Relaxed structures from a DFT study of interstitial N in a stack of monoclinic HfO2(010) between TiN(001) electrodes with 7.5 more O per nm²

They can include metastable forms and reference structures, such as a clean host or a free molecule. Learned potentials proposed many of the starting structures, and made any amorphous part.

A periodic cell (Hf56N61O128Ti60), relaxed in r2SCAN:
305
Lattice="10.59 0 0 3.6134 10.0883 0 0.1705 -0.6816 30.7804" pbc="T T T"
Ti 1.565 4.271 0.017
Ti 3.873 5.994 0.038
Ti 12.747 8.508 0.026
N 8.278 7.256 0.138
Ti 3.285 1.755 0.155
N 10.088 4.858 0.199
N 5.946 5.516 0.226
N 12.422 6.399 0.246
N 10.701 8.916 0.238
N 9.583 0.391 0.323
N 5.296 1.466 0.34
N 1.215 2.191 0.309
N 7.564 3.118 0.323
N 3.58 3.879 0.288
N 4.253 7.999 0.329
N 6.576 9.719 0.335
Ti 10.01 4.751 2.118
Ti 8.315 7.249 2.076
N 7.382 0.94 2.237
Ti 7.685 3.046 2.224
Ti 10.649 8.929 2.226
N 0.919 0.075 2.345
Ti 9.446 0.521 2.276
Ti 5.337 1.366 2.321
N 3.257 1.772 2.335
Ti 1.164 2.206 2.299
N 12.084 4.308 2.26
N 8.009 5.174 2.273
Ti 5.97 5.564 2.256
N 3.892 5.976 2.292
Ti 12.396 6.407 2.305
N 10.337 6.834 2.348
N 12.733 8.495 2.302
N 8.629 9.328 2.342
Ti 6.589 9.711 2.306
N 9.729 2.642 2.373
N 5.627 3.479 2.373
Ti 3.606 3.888 2.355
N 6.286 7.639 2.371
Ti 4.228 8.068 2.351
N 9.425 0.526 4.44
Ti 7.378 0.941 4.446
Ti 3.272 1.783 4.44
N 1.196 2.207 4.443
Ti 9.716 2.658 4.444
Ti 12.063 4.319 4.418
N 10.042 4.732 4.428
N 12.403 6.41 4.449
Ti 12.696 8.508 4.427
N 10.674 8.918 4.433
Ti 0.884 0.105 4.462
N 5.324 1.361 4.462
N 7.688 3.053 4.475
Ti 5.653 3.474 4.478
N 3.566 3.885 4.454
Ti 8.018 5.141 4.482
N 5.962 5.563 4.463
Ti 3.888 5.976 4.452
Ti 10.338 6.826 4.452
N 8.315 7.239 4.496
Ti 6.301 7.639 4.484
N 4.202 8.081 4.458
Ti 8.655 9.304 4.468
N 6.574 9.757 4.466
N 12.072 4.327 6.54
N 8.017 5.127 6.524
N 10.376 6.805 6.536
N 12.725 8.507 6.528
N 8.635 9.363 6.5
N 0.893 0.111 6.563
Ti 9.411 0.524 6.593
Ti 5.315 1.335 6.626
N 3.249 1.797 6.556
Ti 1.185 2.257 6.58
N 9.739 2.647 6.559
N 5.634 3.476 6.613
Ti 3.546 3.891 6.558
N 3.877 5.989 6.614
Ti 12.373 6.409 6.61
N 6.247 7.667 6.603
Ti 4.159 8.088 6.557
Ti 6.583 9.779 6.604
N 7.367 0.94 6.652
Ti 7.719 3.047 6.68
Ti 5.969 5.58 6.655
Ti 10.692 8.924 6.745
Ti 8.351 7.235 6.848
Ti 10.06 4.704 6.884
N 9.449 0.467 8.582
N 5.215 1.433 8.594
N 1.22 2.195 8.601
N 3.537 3.925 8.596
N 4.13 8.118 8.617
N 10.812 8.876 8.618
N 6.487 9.829 8.598
N 7.697 3.044 8.705
N 5.919 5.617 8.65
N 12.451 6.472 8.673
N 8.046 7.834 8.736
Ti 0.89 0.173 8.777
N 10.166 4.543 8.828
N 8.741 6.663 8.759
Ti 5.59 3.45 8.868
Ti 3.843 5.922 8.867
Ti 6.058 7.735 8.988
Ti 7.405 0.869 9.067
Ti 3.232 1.852 9.184
Ti 12.8 8.487 9.264
Ti 9.726 2.525 9.534
Ti 1.585 4.01 9.477
Ti 10.617 6.651 9.53
Ti 8.376 9.673 9.618
Ti 8.039 4.922 9.689
O 6.355 0.331 10.523
O 0.952 0.385 10.54
O 8.58 1.249 10.636
O 5.557 3.325 10.649
O 2.77 3.038 10.704
O 3.7 0.765 10.762
O 3.874 5.874 10.815
O 10.923 3.024 10.868
O 11.863 5.377 10.903
O 5.995 7.921 10.852
O 11.328 7.856 10.877
O 9.345 6.115 11.046
O 13.633 8.422 11.022
O 8.643 3.669 11.065
O 6.894 5.516 11.056
O 8.515 8.567 11.175
Hf 5.124 4.769 11.973
Hf 4.79 9.126 11.957
Hf 10.308 4.647 12.052
Hf 12.872 6.826 12.142
Hf 10.226 9.142 12.084
Hf 7.614 7.003 12.244
Hf 3.044 1.892 12.361
Hf 8.344 2.045 12.448
O 1.527 0.738 13.077
O 6.833 0.816 13.084
O 4.468 3.23 13.265
O 11.408 5.841 13.334
O 6.099 5.924 13.315
O 3.492 5.645 13.417
O 3.677 8.177 13.444
O 11.667 8.322 13.432
O 6.358 8.385 13.428
O 1.865 3.196 13.512
O 9.768 3.237 13.49
O 7.119 3.288 13.53
O 8.75 5.691 13.537
O 9.036 8.228 13.543
O 9.45 0.76 13.616
O 4.162 0.765 13.685
Hf 5.73 1.94 14.441
Hf 11.072 1.895 14.446
Hf 10.261 6.927 14.581
Hf 4.948 6.98 14.558
Hf 3.083 4.17 14.878
Hf 7.614 9.231 14.916
Hf 12.9 9.22 14.893
Hf 8.382 4.178 14.958
O 0.405 0.184 15.591
O 5.703 0.223 15.615
O 4.744 5.272 15.663
O 10.028 5.27 15.737
O 1.671 2.797 16.005
O 4.312 2.803 15.952
O 6.96 2.811 16.012
O 9.622 2.784 16.027
O 3.507 7.841 16.046
O 6.167 7.87 15.986
O 11.469 7.87 15.99
O 8.811 7.849 16.08
O 8.343 0.226 16.343
O 2.123 5.299 16.269
O 7.407 5.316 16.311
O 3.044 0.225 16.362
Hf 5.748 4.207 17.062
Hf 11.056 4.174 17.081
Hf 4.937 9.251 17.079
Hf 10.234 9.256 17.073
Hf 3.065 1.937 17.487
Hf 8.359 1.931 17.503
Hf 7.533 6.987 17.524
Hf 12.824 6.969 17.508
O 1.347 0.882 18.18
O 6.649 0.874 18.197
O 5.824 5.914 18.219
O 11.138 5.9 18.224
O 4.489 3.319 18.513
O 9.786 3.32 18.548
O 1.851 3.326 18.621
O 7.14 3.333 18.622
O 3.669 8.367 18.56
O 6.319 8.375 18.614
O 8.968 8.378 18.572
O 11.618 8.364 18.614
O 3.186 5.904 18.941
O 8.479 5.91 18.948
O 3.99 0.881 18.971
O 9.29 0.869 18.972
Hf 5.712 1.943 19.652
Hf 11.006 1.934 19.658
Hf 4.887 6.987 19.657
Hf 10.187 6.984 19.656
Hf 3.118 4.201 20.088
Hf 8.411 4.199 20.091
Hf 7.593 9.25 20.089
Hf 12.883 9.241 20.094
O 0.405 0.212 20.77
O 5.694 0.228 20.779
O 4.822 5.281 20.804
O 10.116 5.278 20.805
O 1.687 2.813 21.132
O 6.978 2.818 21.137
O 6.16 7.855 21.123
O 11.454 7.853 21.132
O 4.335 2.816 21.177
O 9.629 2.806 21.178
O 3.517 7.865 21.225
O 8.813 7.868 21.208
O 7.464 5.281 21.527
O 12.767 5.275 21.524
O 3.044 0.216 21.559
O 8.338 0.217 21.558
Hf 5.773 4.214 22.234
Hf 11.063 4.2 22.224
Hf 4.944 9.247 22.254
Hf 10.236 9.254 22.253
Hf 3.069 1.932 22.663
Hf 8.358 1.929 22.673
Hf 7.549 7.005 22.67
Hf 12.842 6.987 22.68
O 1.346 0.872 23.379
O 6.639 0.872 23.401
O 5.896 5.882 23.474
O 11.195 5.865 23.452
O 4.496 3.339 23.684
O 9.785 3.337 23.671
O 6.343 8.389 23.731
O 8.984 8.389 23.739
O 1.836 3.308 23.761
O 7.123 3.31 23.765
O 3.69 8.389 23.779
O 11.632 8.371 23.757
O 8.586 5.91 24.016
O 3.995 0.903 24.144
O 9.275 0.878 24.138
O 3.277 5.914 24.051
Hf 10.978 1.952 24.826
Hf 4.924 7.022 24.844
Hf 10.222 6.995 24.815
Hf 5.685 1.961 24.857
Hf 3.06 4.218 25.164
Hf 8.333 4.255 25.165
Hf 7.55 9.288 25.299
Hf 12.864 9.258 25.314
O 10.837 0.329 26.049
O 5.565 0.313 26.112
O 9.539 2.945 26.219
O 6.154 7.991 26.212
O 1.622 2.795 26.332
O 6.895 2.877 26.329
O 4.301 3.001 26.274
O 4.498 5.545 26.287
O 9.823 5.488 26.262
O 8.84 7.933 26.291
O 11.509 7.873 26.251
O 7.197 5.345 26.396
O 12.466 5.251 26.39
O 3.558 7.965 26.446
O 8.153 0.283 26.685
O 2.888 0.375 26.657
Hf 10.263 9.116 27.33
Hf 4.999 9.281 27.345
Hf 10.979 4.161 27.515
Hf 5.701 4.414 27.585
Hf 8.302 2.075 27.668
Hf 2.801 6.464 27.718
Hf 8.29 6.512 27.73
Hf 3.162 2.115 27.784
O 10.015 2.636 28.608
O 11.653 5.707 28.636
O 4.917 2.82 28.708
O 6.585 5.934 28.699
O 9.942 7.495 28.736
O 9.229 5.054 28.846
O 0.619 0.311 28.929
O 1.92 3.3 28.901
O 7.245 3.418 28.904
O 4.034 5.362 28.889
O 7.662 8.145 28.883
O 12.989 7.937 29.026
O 5.241 8.186 29.04
O 6.298 -0.149 29.106
O 3.292 0.757 29.191
O 8.512 0.804 29.232
Ti 10.236 1.402 30.02
Ti 10.571 6.141 30.128
Ti 6.412 7.073 30.238
Ti 8.863 8.621 30.198
Ti 8.19 4.357 30.414
Ti 5.755 2.852 30.454
Ti 4.811 9.291 30.547
Ti 7.454 0.321 30.69

A periodic cell (Hf56N61O128Ti60), relaxed in r2SCAN:
305
Lattice="10.59 0 0 3.6134 10.0883 0 0.1705 -0.6816 30.7804" pbc="T T T"
Ti 1.556 4.257 0.025
Ti 3.862 5.979 0.03
Ti 12.731 8.491 0.032
N 8.267 7.24 0.146
Ti 3.273 1.735 0.151
N 10.069 4.846 0.2
N 5.93 5.503 0.225
N 12.411 6.384 0.247
N 10.689 8.899 0.247
N 9.568 0.374 0.331
N 5.279 1.445 0.34
N 1.2 2.173 0.31
N 7.547 3.1 0.324
N 3.568 3.864 0.286
N 4.238 7.984 0.332
N 6.557 9.706 0.338
Ti 10.003 4.732 2.119
Ti 8.298 7.235 2.103
N 7.37 0.922 2.24
Ti 7.67 3.031 2.219
Ti 5.958 5.551 2.249
Ti 10.634 8.907 2.235
Ti 9.431 0.502 2.275
Ti 5.319 1.342 2.324
N 3.236 1.761 2.331
Ti 1.149 2.188 2.29
N 12.068 4.289 2.257
N 7.992 5.153 2.273
N 3.878 5.956 2.295
Ti 12.377 6.388 2.295
N 12.715 8.479 2.314
N 8.615 9.311 2.341
Ti 6.568 9.699 2.313
N 0.898 0.062 2.359
N 9.716 2.619 2.38
N 5.613 3.465 2.37
Ti 3.586 3.872 2.354
N 10.328 6.814 2.355
N 6.27 7.619 2.365
Ti 4.215 8.047 2.358
Ti 7.367 0.931 4.446
Ti 3.246 1.752 4.438
N 3.55 3.867 4.448
Ti 12.053 4.321 4.423
N 10.029 4.712 4.443
Ti 12.685 8.46 4.441
N 10.66 8.902 4.446
Ti 0.86 0.072 4.478
N 9.41 0.497 4.452
N 5.307 1.343 4.453
N 1.179 2.187 4.455
Ti 9.711 2.651 4.453
N 7.676 3.032 4.473
Ti 5.637 3.446 4.47
Ti 8.014 5.101 4.47
N 5.945 5.541 4.454
Ti 3.866 5.973 4.457
N 12.389 6.385 4.461
Ti 10.334 6.783 4.454
N 8.302 7.225 4.478
Ti 6.274 7.633 4.482
N 4.184 8.06 4.455
Ti 8.639 9.313 4.459
N 6.558 9.739 4.458
N 3.224 1.78 6.54
N 9.716 2.603 6.533
N 12.064 4.297 6.527
N 7.993 5.133 6.515
Ti 4.159 8.034 6.536
N 8.614 9.335 6.534
N 0.881 0.079 6.579
Ti 9.39 0.503 6.632
N 7.357 0.919 6.636
Ti 5.289 1.323 6.586
Ti 1.169 2.238 6.643
N 5.617 3.454 6.589
Ti 3.52 3.877 6.552
N 3.874 5.961 6.604
N 10.344 6.803 6.561
N 6.255 7.642 6.616
N 12.699 8.463 6.56
Ti 6.58 9.755 6.559
Ti 7.704 3 6.679
Ti 5.993 5.543 6.654
Ti 12.346 6.379 6.71
Ti 8.333 7.241 6.686
Ti 10.664 8.907 6.716
Ti 10.015 4.679 6.974
N 9.434 0.309 8.589
N 5.163 1.419 8.57
N 1.274 2.143 8.638
N 3.56 3.91 8.564
N 5.929 5.554 8.629
N 4.18 8.046 8.633
N 6.523 9.756 8.608
Ti 0.878 -0.025 8.69
N 7.594 2.97 8.681
N 12.494 6.387 8.684
N 8.218 7.563 8.685
N 10.648 8.943 8.652
Ti 5.524 3.391 8.816
N 9.563 5.247 8.834
Ti 3.958 6.001 8.84
N 10.412 4.141 8.903
Ti 6.252 7.74 8.929
Ti 7.453 0.901 9.118
Ti 3.191 1.763 9.222
Ti 12.702 8.35 9.28
Ti 8.463 9.665 9.426
Ti 1.782 4.197 9.478
Ti 9.884 7.158 9.578
Ti 7.881 4.656 9.762
Ti 10.115 2.222 9.852
O 0.814 0.413 10.482
O 6.343 0.431 10.539
O 5.613 3.369 10.614
O 8.626 1.17 10.701
O 2.781 3.007 10.69
O 3.705 0.696 10.764
O 3.912 5.865 10.799
O 11.338 7.866 10.826
O 6.088 7.972 10.822
O 11.976 5.222 11.042
O 13.643 8.364 10.994
O 8.724 8.453 10.959
O 8.667 3.637 11.089
O 6.871 5.528 11.079
O 9.327 6.147 11.146
O 10.908 2.783 11.313
Hf 4.797 9.138 11.893
Hf 5.138 4.773 11.98
Hf 10.332 4.669 12.11
Hf 12.885 6.789 12.123
Hf 10.289 9.19 12.065
Hf 7.619 7.025 12.23
Hf 3.067 1.882 12.353
Hf 8.399 2.054 12.497
O 1.541 0.726 13.043
O 6.876 0.836 13.111
O 4.499 3.234 13.256
O 6.116 5.945 13.314
O 3.51 5.662 13.421
O 11.414 5.859 13.374
O 3.716 8.21 13.42
O 11.691 8.341 13.414
O 6.387 8.405 13.416
O 1.922 3.179 13.548
O 7.151 3.305 13.545
O 9.047 8.284 13.466
O 9.492 0.78 13.638
O 9.78 3.292 13.578
O 8.746 5.731 13.578
O 4.189 0.784 13.685
Hf 11.112 1.904 14.448
Hf 5.754 1.964 14.447
Hf 4.97 7.01 14.546
Hf 10.249 6.968 14.578
Hf 3.109 4.189 14.892
Hf 12.926 9.225 14.891
Hf 7.625 9.257 14.909
Hf 8.399 4.202 14.988
O 0.433 0.196 15.592
O 5.721 0.24 15.614
O 4.771 5.295 15.66
O 10.044 5.309 15.756
O 1.686 2.812 16.023
O 4.332 2.822 15.958
O 6.976 2.832 16.025
O 3.52 7.855 16.04
O 6.181 7.892 15.984
O 11.483 7.887 15.983
O 9.643 2.806 16.06
O 8.819 7.872 16.055
O 8.368 0.241 16.343
O 2.145 5.309 16.282
O 7.42 5.339 16.336
O 3.061 0.246 16.36
Hf 5.761 4.23 17.07
Hf 11.068 4.192 17.087
Hf 4.955 9.266 17.083
Hf 10.255 9.277 17.07
Hf 8.378 1.946 17.511
Hf 3.079 1.955 17.492
Hf 7.548 7.009 17.527
Hf 12.839 6.983 17.511
O 1.366 0.895 18.187
O 6.665 0.887 18.2
O 5.838 5.936 18.227
O 11.156 5.916 18.234
O 4.504 3.335 18.519
O 1.865 3.34 18.63
O 7.154 3.347 18.63
O 9.802 3.338 18.566
O 3.683 8.38 18.559
O 6.333 8.394 18.618
O 8.984 8.391 18.562
O 11.633 8.38 18.616
O 3.2 5.92 18.946
O 4.007 0.896 18.974
O 9.307 0.882 18.977
O 8.491 5.929 18.955
Hf 11.022 1.947 19.664
Hf 5.727 1.957 19.655
Hf 4.899 7.001 19.663
Hf 10.2 6.998 19.658
Hf 3.132 4.215 20.093
Hf 8.426 4.213 20.096
Hf 7.608 9.265 20.092
Hf 12.897 9.254 20.097
O 0.419 0.223 20.775
O 5.71 0.239 20.781
O 4.835 5.294 20.809
O 10.129 5.293 20.812
O 1.701 2.823 21.139
O 6.992 2.829 21.142
O 6.173 7.867 21.128
O 11.467 7.864 21.136
O 4.349 2.828 21.181
O 9.643 2.818 21.187
O 3.528 7.877 21.229
O 8.824 7.882 21.209
O 2.188 5.286 21.53
O 7.475 5.292 21.532
O 3.057 0.227 21.561
O 8.351 0.227 21.562
Hf 5.785 4.223 22.238
Hf 11.074 4.21 22.229
Hf 4.957 9.256 22.259
Hf 10.248 9.263 22.256
Hf 3.082 1.942 22.665
Hf 8.37 1.939 22.677
Hf 7.56 7.015 22.672
Hf 12.854 6.997 22.684
O 1.359 0.88 23.383
O 6.651 0.879 23.404
O 5.907 5.891 23.479
O 11.207 5.873 23.457
O 4.507 3.346 23.688
O 9.796 3.344 23.678
O 6.354 8.397 23.736
O 8.996 8.395 23.742
O 1.847 3.315 23.765
O 7.133 3.316 23.77
O 3.702 8.395 23.784
O 11.643 8.379 23.763
O 8.596 5.916 24.019
O 4.007 0.908 24.145
O 9.285 0.883 24.143
O 3.287 5.921 24.055
Hf 10.988 1.955 24.829
Hf 4.935 7.026 24.849
Hf 10.232 6.998 24.82
Hf 5.695 1.965 24.858
Hf 3.07 4.225 25.167
Hf 8.343 4.26 25.168
Hf 7.561 9.293 25.301
Hf 12.875 9.263 25.32
O 5.577 0.315 26.115
O 10.85 0.331 26.053
O 9.546 2.947 26.224
O 6.167 7.992 26.217
O 1.63 2.797 26.334
O 6.901 2.878 26.332
O 4.309 3.006 26.277
O 4.504 5.549 26.291
O 9.827 5.491 26.265
O 8.847 7.937 26.296
O 11.519 7.872 26.259
O 7.199 5.345 26.396
O 12.47 5.252 26.393
O 3.568 7.969 26.453
O 8.161 0.283 26.689
O 2.898 0.379 26.654
Hf 10.27 9.114 27.335
Hf 5.014 9.282 27.351
Hf 10.984 4.157 27.518
Hf 5.705 4.407 27.584
Hf 8.305 2.075 27.671
Hf 2.801 6.468 27.719
Hf 8.288 6.512 27.731
Hf 3.163 2.118 27.785
O 10.019 2.627 28.612
O 11.65 5.706 28.637
O 4.917 2.811 28.711
O 6.586 5.923 28.703
O 9.936 7.489 28.741
O 9.226 5.048 28.844
O 0.596 0.286 28.932
O 1.916 3.295 28.902
O 7.246 3.412 28.906
O 4.027 5.355 28.889
O 7.655 8.137 28.89
O 12.978 7.932 29.034
O 5.232 8.167 29.039
O 6.294 -0.161 29.112
O 3.267 0.747 29.186
O 8.503 0.799 29.236
Ti 10.226 1.387 30.019
Ti 10.559 6.128 30.127
Ti 6.406 7.055 30.246
Ti 8.855 8.605 30.208
Ti 8.187 4.355 30.414
Ti 5.745 2.84 30.46
Ti 4.795 9.265 30.545
Ti 7.442 0.308 30.693

A periodic cell (Hf56N61O128Ti60), relaxed in r2SCAN:
305
Lattice="10.59 0 0 3.6134 10.0883 0 0.1705 -0.6816 30.7804" pbc="T T T"
Ti 1.585 4.259 0.019
Ti 3.904 5.983 0.043
Ti 12.774 8.5 0.032
N 8.3 7.252 0.146
Ti 3.306 1.75 0.158
N 10.112 4.852 0.208
N 5.966 5.51 0.231
N 10.72 8.906 0.248
N 9.607 0.382 0.328
N 5.317 1.455 0.343
N 1.235 2.185 0.313
N 7.584 3.112 0.324
N 3.6 3.872 0.291
N 12.447 6.393 0.258
N 4.275 7.994 0.336
N 6.596 9.714 0.339
Ti 10.038 4.738 2.126
Ti 8.335 7.242 2.089
N 7.408 0.931 2.242
Ti 7.71 3.037 2.223
Ti 10.684 8.92 2.234
Ti 9.468 0.512 2.282
Ti 5.359 1.359 2.32
N 3.28 1.762 2.338
Ti 1.192 2.19 2.308
N 12.109 4.3 2.267
N 8.034 5.162 2.275
Ti 5.991 5.558 2.282
N 3.912 5.97 2.301
Ti 12.424 6.401 2.298
N 12.754 8.488 2.314
Ti 6.611 9.696 2.307
N 0.944 0.065 2.359
N 9.754 2.631 2.376
N 5.649 3.465 2.374
Ti 3.625 3.881 2.357
N 10.367 6.825 2.371
N 6.312 7.633 2.378
Ti 4.253 8.06 2.364
N 8.653 9.32 2.351
Ti 3.295 1.767 4.445
Ti 9.749 2.642 4.448
Ti 12.092 4.307 4.424
N 10.07 4.719 4.437
Ti 0.914 0.095 4.477
N 9.45 0.512 4.457
Ti 7.397 0.936 4.453
N 5.348 1.352 4.46
N 1.222 2.197 4.451
N 7.713 3.047 4.471
Ti 5.677 3.472 4.475
N 3.59 3.876 4.455
Ti 8.049 5.141 4.471
N 5.987 5.551 4.461
Ti 3.908 5.972 4.461
N 12.427 6.401 4.462
Ti 10.362 6.807 4.455
N 8.348 7.227 4.471
Ti 6.328 7.628 4.499
N 4.235 8.072 4.476
Ti 12.735 8.492 4.452
N 10.699 8.908 4.481
Ti 8.672 9.292 4.468
N 6.597 9.747 4.473
N 12.107 4.317 6.545
N 8.051 5.128 6.525
N 12.765 8.49 6.53
N 8.625 9.353 6.477
N 0.939 0.092 6.584
Ti 9.432 0.527 6.63
N 7.386 0.958 6.612
Ti 5.338 1.356 6.631
N 3.277 1.782 6.559
Ti 1.225 2.234 6.594
N 9.765 2.637 6.561
N 5.65 3.463 6.602
Ti 3.555 3.887 6.552
Ti 5.978 5.555 6.602
N 3.9 5.981 6.622
N 10.391 6.764 6.588
Ti 4.191 8.084 6.577
Ti 6.654 9.736 6.636
Ti 7.743 3.045 6.668
Ti 12.416 6.408 6.67
N 6.321 7.636 6.67
Ti 10.656 8.903 6.747
Ti 10.097 4.689 6.828
Ti 8.394 7.166 6.905
N 9.573 0.572 8.575
N 5.243 1.448 8.594
N 1.275 2.217 8.611
N 3.538 3.93 8.599
N 4.226 8.066 8.646
N 11.16 9.178 8.63
N 6.619 9.727 8.629
N 7.692 3.086 8.682
N 5.904 5.535 8.677
N 12.455 6.494 8.694
N 9.952 8.553 8.696
Ti 0.946 0.18 8.786
N 10.133 4.634 8.8
N 8.22 6.821 8.764
Ti 5.588 3.458 8.862
Ti 3.899 5.916 8.891
Ti 6.186 7.622 8.946
Ti 7.476 1.03 9.132
Ti 3.247 1.924 9.217
Ti 12.896 8.382 9.301
Ti 10.307 6.7 9.434
Ti 9.765 2.628 9.504
Ti 1.607 4.103 9.491
Ti 7.908 5.002 9.63
Ti 8.39 9.752 9.646
O 1.078 0.367 10.547
O 6.412 0.354 10.525
O 8.646 1.315 10.627
O 5.551 3.318 10.645
O 2.771 3.092 10.72
O 3.775 0.869 10.79
O 3.881 5.87 10.823
O 11.301 7.83 10.804
O 6.021 7.895 10.828
O 10.928 3.051 10.859
O 8.631 3.714 11.024
O 11.894 5.339 10.969
O 9.289 6.155 10.976
O 6.856 5.49 11.101
O 13.644 8.419 11.055
O 8.477 8.597 11.147
Hf 10.271 4.669 12.021
Hf 5.108 4.751 11.992
Hf 4.813 9.098 11.965
Hf 12.83 6.806 12.144
Hf 10.227 9.128 12.052
Hf 7.567 7.027 12.229
Hf 2.999 1.909 12.373
Hf 8.315 2.079 12.436
O 1.49 0.737 13.083
O 6.814 0.817 13.067
O 4.433 3.23 13.281
O 6.064 5.941 13.327
O 11.359 5.853 13.333
O 3.453 5.651 13.431
O 11.654 8.323 13.403
O 6.342 8.397 13.414
O 1.827 3.208 13.525
O 7.078 3.308 13.511
O 9.739 3.257 13.465
O 8.721 5.704 13.507
O 3.667 8.196 13.468
O 9.013 8.242 13.519
O 9.407 0.787 13.624
O 4.122 0.779 13.694
Hf 5.708 1.934 14.43
Hf 11.035 1.904 14.445
Hf 10.225 6.941 14.574
Hf 4.911 6.979 14.573
Hf 3.055 4.169 14.888
Hf 8.352 4.195 14.942
Hf 7.59 9.241 14.913
Hf 12.88 9.228 14.88
O 0.374 0.196 15.595
O 5.682 0.224 15.607
O 4.706 5.277 15.678
O 9.992 5.283 15.73
O 1.644 2.801 16.011
O 4.291 2.804 15.957
O 6.938 2.817 15.998
O 9.593 2.799 16.012
O 6.142 7.88 15.979
O 11.445 7.879 15.973
O 3.479 7.852 16.056
O 8.784 7.856 16.072
O 8.32 0.231 16.34
O 7.376 5.325 16.298
O 12.68 5.306 16.267
O 3.021 0.229 16.363
Hf 5.726 4.205 17.059
Hf 11.028 4.184 17.073
Hf 4.912 9.259 17.078
Hf 10.215 9.261 17.068
Hf 3.042 1.942 17.488
Hf 8.338 1.935 17.493
Hf 7.51 6.99 17.52
Hf 12.801 6.974 17.508
O 1.327 0.886 18.182
O 6.626 0.88 18.189
O 5.805 5.915 18.217
O 11.112 5.907 18.219
O 4.469 3.322 18.515
O 9.764 3.322 18.54
O 1.828 3.333 18.62
O 7.12 3.336 18.616
O 3.65 8.372 18.563
O 6.299 8.378 18.61
O 8.949 8.381 18.567
O 11.598 8.369 18.608
O 3.165 5.908 18.938
O 8.458 5.913 18.943
O 3.971 0.885 18.971
O 9.269 0.874 18.968
Hf 5.694 1.945 19.65
Hf 10.986 1.939 19.655
Hf 4.869 6.989 19.655
Hf 10.166 6.989 19.654
Hf 3.1 4.203 20.085
Hf 8.393 4.201 20.086
Hf 12.867 9.245 20.09
Hf 7.576 9.252 20.085
O 0.387 0.217 20.769
O 5.679 0.229 20.775
O 4.804 5.283 20.803
O 10.099 5.28 20.8
O 1.671 2.814 21.131
O 6.962 2.82 21.133
O 6.144 7.857 21.12
O 11.438 7.855 21.127
O 4.319 2.819 21.176
O 9.612 2.81 21.176
O 3.5 7.868 21.224
O 8.796 7.87 21.205
O 7.448 5.283 21.524
O 12.75 5.278 21.522
O 3.029 0.218 21.557
O 8.323 0.219 21.556
Hf 5.758 4.215 22.231
Hf 11.049 4.203 22.221
Hf 10.222 9.256 22.249
Hf 4.93 9.249 22.25
Hf 3.057 1.932 22.662
Hf 8.345 1.93 22.672
Hf 7.535 7.005 22.668
Hf 12.829 6.988 22.678
O 1.334 0.873 23.377
O 6.626 0.873 23.398
O 11.182 5.866 23.449
O 5.883 5.882 23.472
O 4.486 3.339 23.684
O 9.775 3.336 23.671
O 6.33 8.389 23.728
O 8.972 8.39 23.738
O 1.826 3.31 23.76
O 7.113 3.311 23.765
O 3.678 8.39 23.778
O 11.62 8.373 23.752
O 8.573 5.91 24.017
O 3.983 0.904 24.146
O 9.262 0.88 24.139
O 3.264 5.914 24.052
Hf 10.97 1.952 24.826
Hf 4.913 7.023 24.842
Hf 10.211 6.996 24.813
Hf 5.678 1.962 24.857
Hf 3.054 4.214 25.163
Hf 8.328 4.251 25.165
Hf 7.542 9.286 25.297
Hf 12.855 9.258 25.311
O 10.83 0.327 26.047
O 5.558 0.312 26.111
O 9.539 2.945 26.222
O 11.498 7.875 26.244
O 6.145 7.99 26.208
O 1.622 2.792 26.33
O 6.896 2.871 26.33
O 4.3 3.002 26.274
O 4.496 5.544 26.29
O 9.822 5.487 26.263
O 8.831 7.93 26.293
O 12.466 5.249 26.394
O 7.199 5.341 26.401
O 3.549 7.962 26.446
O 8.15 0.28 26.69
O 2.883 0.369 26.662
Hf 10.257 9.114 27.328
Hf 4.991 9.277 27.344
Hf 10.982 4.158 27.516
Hf 5.705 4.412 27.588
Hf 8.307 2.071 27.673
Hf 2.813 6.454 27.722
Hf 8.299 6.504 27.734
Hf 3.169 2.108 27.785
O 10.025 2.631 28.609
O 11.666 5.699 28.645
O 4.928 2.813 28.707
O 6.596 5.929 28.704
O 9.955 7.489 28.737
O 0.634 0.313 28.932
O 1.931 3.293 28.903
O 7.254 3.413 28.909
O 9.241 5.048 28.853
O 4.049 5.355 28.894
O 7.677 8.138 28.89
O 13.008 7.926 29.032
O 5.255 8.185 29.04
O 6.318 -0.157 29.11
O 3.314 0.752 29.195
O 8.531 0.798 29.238
Ti 10.249 1.402 30.026
Ti 10.584 6.138 30.129
Ti 6.429 7.068 30.243
Ti 8.879 8.614 30.206
Ti 8.199 4.353 30.424
Ti 5.775 2.845 30.454
Ti 4.831 9.29 30.546
Ti 7.473 0.307 30.695
